Relaxed structures from a DFT study of a free-standing (100) film of 6 cation layers cut from polar orthorhombic (Pca21) HfO2; polar axis c, with 2 × (O replaced by 2 F) on each face per 25 Å² cell

They can include metastable forms, forms that only their symmetry keeps from distorting, and reference structures, such as a clean host or a free molecule. Many lattices were held, and may come from another functional. Learned potentials proposed many of the starting structures, and made any amorphous part.

A film (8 F, 12 Hf and 20 O atoms), relaxed in r2SCAN+rVV10:
40
Lattice="5.0147 0 0 0 5.0381 0 0 0 30.9" pbc="T T F"
F 0.427 3.451 7.001
F 2.641 2.42 7.783
F 2.951 4.941 7.806
F 0.436 0.663 8.346
Hf 1.352 3.785 8.623
Hf 3.652 1.28 9.161
O 4.698 3.102 9.584
O 2.262 0.014 10.184
O 2.341 2.526 10.293
O 4.637 0.597 10.853
Hf 3.681 3.792 11.35
Hf 1.36 1.267 11.71
O 0.376 3.11 12.211
O 2.735 0.005 12.774
O 2.723 2.525 12.907
O 0.383 0.587 13.459
Hf 1.356 3.786 13.969
Hf 3.683 1.266 14.319
O 4.659 3.105 14.828
O 2.312 0.006 15.38
O 2.312 2.525 15.522
O 4.659 0.586 16.074
Hf 3.683 3.785 16.584
Hf 1.356 1.266 16.933
O 0.383 3.106 17.443
O 2.724 0.005 17.995
O 2.735 2.524 18.129
O 0.377 0.59 18.691
Hf 1.361 3.786 19.193
Hf 3.682 1.272 19.552
O 4.639 3.115 20.049
O 2.342 0.005 20.61
O 2.263 2.532 20.718
O 4.7 0.582 21.318
Hf 3.654 3.798 21.742
Hf 1.354 1.264 22.279
F 0.438 3.18 22.557
F 2.952 2.421 23.097
F 2.645 4.939 23.12
F 0.427 0.926 23.899
